Relaxed crystal structures

Rb4Sc3O6 (P-3m1), relaxed in r2SCAN+rVV10:
{"group": "P-3m1", "cell": {"a": 3.274, "c": 23.423}, "sites": [["Sc", "1a", 0, 0, 0], ["Sc", "2c", 0, 0, 0.2704], ["O", "2d", "1/3", "2/3", 0.0455], ["O", "2d", "1/3", "2/3", 0.2255], ["O", "2d", "1/3", "2/3", 0.6831], ["Rb", "2d", "1/3", "2/3", 0.8649], ["Rb", "2d", "1/3", "2/3", 0.4038]]}

Rb7Sc6O12 (P-62m), no spin, relaxed in r2SCAN+rVV10:
{"group": "P-62m", "cell": {"a": 5.591, "c": 17.614}, "sites": [["Rb", "3f", 0.3334, 0, 0], ["O", "2e", 0, 0, 0.1202], ["O", "4h", "1/3", "2/3", 0.1195], ["Sc", "6i", 0.6686, 0, 0.181], ["O", "6i", 0.3389, 0, 0.242], ["Rb", "4h", "1/3", "2/3", 0.3528]]}

Rb4Sc3O6 (P-62m), relaxed in r2SCAN+rVV10:
{"group": "P-62m", "cell": {"a": 5.59, "c": 21.437}, "sites": [["Rb", "3f", 0.3334, 0, 0], ["O", "2e", 0, 0, 0.0988], ["O", "4h", "1/3", "2/3", 0.0982], ["Sc", "6i", 0.6686, 0, 0.1487], ["O", "6i", 0.3389, 0, 0.1988], ["Rb", "4h", "1/3", "2/3", 0.29], ["Rb", "1b", 0, 0, 0.5]]}

Cs5Sc4O8 (Cmmm), relaxed in r2SCAN+rVV10:
{"group": "Cmmm", "cell": {"a": 5.648, "b": 27.544, "c": 5.649}, "sites": [["Cs", "2a", 0, 0, 0], ["Cs", "4i", 0, 0.3755, 0], ["Cs", "4j", 0, 0.1244, 0.5], ["Sc", "4i", 0, 0.2222, 0], ["Sc", "4j", 0, 0.2771, 0.5], ["O", "4i", 0, 0.1545, 0], ["O", "4j", 0, 0.3441, 0.5], ["O", "8m", 0.25, 0.25, 0.2489]]}

Rb5Sc4O8 (Cmmm), relaxed in r2SCAN+rVV10:
{"group": "Cmmm", "cell": {"a": 5.615, "b": 24.111, "c": 5.617}, "sites": [["Rb", "2a", 0, 0, 0], ["Rb", "4i", 0, 0.3816, 0], ["Rb", "4j", 0, 0.1177, 0.5], ["Sc", "4i", 0, 0.2171, 0], ["Sc", "4j", 0, 0.2812, 0.5], ["O", "4i", 0, 0.1394, 0], ["O", "4j", 0, 0.3573, 0.5], ["O", "8m", 0.25, 0.25, 0.2476]]}

Rb9Sc8O16 (Cmmm), relaxed in r2SCAN+rVV10:
{"group": "Cmmm", "cell": {"a": 5.635, "b": 41.344, "c": 5.636}, "sites": [["Rb", "2a", 0, 0, 0], ["Rb", "4i", 0, 0.4314, 0], ["Rb", "4j", 0, 0.0686, 0.5], ["Rb", "4i", 0, 0.2219, 0], ["Rb", "4j", 0, 0.2778, 0.5], ["Sc", "4i", 0, 0.126, 0], ["Sc", "4j", 0, 0.373, 0.5], ["Sc", "4i", 0, 0.3365, 0], ["Sc", "4j", 0, 0.1635, 0.5], ["O", "4i", 0, 0.0807, 0], ["O", "4j", 0, 0.4173, 0.5], ["O", "4i", 0, 0.2916, 0], ["O", "4j", 0, 0.2084, 0.5], ["O", "16r", 0.2488, 0.145, 0.2488]]}

Rb9Sc8O16 (P-6m2), relaxed in r2SCAN+rVV10:
{"group": "P-6m2", "cell": {"a": 3.252, "c": 55.238}, "sites": [["Rb", "1a", 0, 0, 0], ["O", "2h", "1/3", "2/3", 0.0382], ["Sc", "2i", "2/3", "1/3", 0.0575], ["O", "2g", 0, 0, 0.0769], ["Rb", "2h", "1/3", "2/3", 0.1151], ["O", "2g", 0, 0, 0.1532], ["Sc", "2i", "2/3", "1/3", 0.1726], ["O", "2h", "1/3", "2/3", 0.192], ["Rb", "2g", 0, 0, 0.2301], ["O", "2h", "1/3", "2/3", 0.2683], ["Sc", "2i", "2/3", "1/3", 0.2877], ["O", "2g", 0, 0, 0.3071], ["Rb", "2h", "1/3", "2/3", 0.3451], ["O", "2g", 0, 0, 0.3835], ["Sc", "2i", "2/3", "1/3", 0.4027], ["O", "2h", "1/3", "2/3", 0.4225], ["Rb", "2g", 0, 0, 0.4594]]}

Rb9Sc8O16 (Pmm2), relaxed in r2SCAN+rVV10:
{"group": "Pmm2", "cell": {"a": 3.259, "b": 32.863, "c": 5.56}, "sites": [["Rb", "1a", 0, 0, 0], ["Rb", "1c", 0.5, 0, 0.5], ["O", "2g", 0, 0.0641, 0.3349], ["O", "2h", 0.5, 0.0642, 0.8347], ["Sc", "2g", 0, 0.0969, 0.6683], ["Sc", "2h", 0.5, 0.0969, 0.1681], ["O", "2g", 0, 0.1296, 0.0018], ["O", "2h", 0.5, 0.1296, 0.5014], ["Rb", "2g", 0, 0.1936, 0.3372], ["Rb", "2h", 0.5, 0.1941, 0.8356], ["O", "2g", 0, 0.2574, -0.0014], ["O", "2h", 0.5, 0.2584, 0.5051], ["Sc", "2g", 0, 0.2923, 0.6646], ["Sc", "2h", 0.5, 0.2894, 0.1707], ["O", "2g", 0, 0.3219, 0.3288], ["O", "2h", 0.5, 0.324, 0.8419], ["Rb", "2g", 0, 0.3799, 0.0159], ["Rb", "1d", 0.5, 0.5, 0.5215]]}
